Relaxed structures: Pm-3m SrTl(110) on R3m BaTiO3(11-20)

1 cell of SrTl(110) on 1 of BaTiO3(11-20), with [001] along [1-10-1]; the film is strained by −0.6% and −0.9% in the plane and +0.5% along its normal. The learned potential PET-MAD placed the film on the substrate, for up to three pairs of terminations. DFT then relaxed up to 6 Å on each side of the interface, with the rest of the substrate held and the rest of the film rigid, and the same atoms of each slab alone.

The interface (7 Ba, 21 O, 5 Sr, 7 Ti and 5 Tl atoms), relaxed in r2SCAN+rVV10:
45
Lattice="4.0016 0 0 0.0153 5.6645 0 0 0 46.08" pbc="T T F"
O 1.975 4.232 6.679
Ba 3.998 5.642 7.711
O 3.96 2.667 7.854
Ti 2.004 3.031 7.934
O 1.957 1.244 9.194
O 1.97 4.158 9.345
Ti 2.058 0.079 10.652
Ba 4.006 2.823 10.709
O 3.941 5.612 10.656
O 1.961 1.338 12.073
O 1.969 4.17 12.109
O 3.941 2.771 13.504
Ti 2.047 2.886 13.504
Ba 4.014 5.661 13.504
O 1.961 1.338 14.935
O 1.969 4.17 14.9
Ti 2.039 0.054 16.331
Ba 4.007 2.829 16.331
O 3.949 5.604 16.331
O 1.961 1.338 17.727
O 1.969 4.17 17.762
O 3.941 2.771 19.158
Ti 2.047 2.886 19.158
Ba 4.014 5.661 19.158
O 1.972 1.363 20.645
O 1.982 4.202 20.587
Ti 1.993 0.011 21.952
Ba 3.995 2.791 21.958
O 3.98 5.599 22.036
O 1.984 4.137 23.421
O 1.97 1.264 23.514
Ti 2.006 2.864 24.721
Ba 3.998 5.617 24.813
O 3.968 2.652 24.903
O 1.969 3.915 26.224
Sr 3.976 3.249 27.509
Tl 1.972 0.522 28.044
Tl 1.981 3.459 30.477
Sr 3.974 0.614 30.748
Tl 1.973 0.564 33.587
Sr 3.982 3.396 33.587
Sr 3.972 0.563 36.396
Tl 1.985 3.397 36.597
Tl 1.973 0.585 39.188
Sr 3.982 3.41 39.428

The strained slab of Pm-3m SrTl(110) alone (5 Sr and 5 Tl atoms), relaxed in r2SCAN+rVV10:
10
Lattice="4.0016 0 0 0.0153 5.6645 0 0 0 25.6" pbc="T T F"
Sr 3.979 3.481 6.961
Tl 1.973 0.666 7.186
Tl 1.985 3.412 9.795
Sr 3.981 0.591 9.99
Tl 1.975 0.62 12.798
Sr 3.983 3.452 12.798
Sr 3.974 0.619 15.607
Tl 1.987 3.453 15.808
Tl 1.974 0.641 18.399
Sr 3.984 3.466 18.639
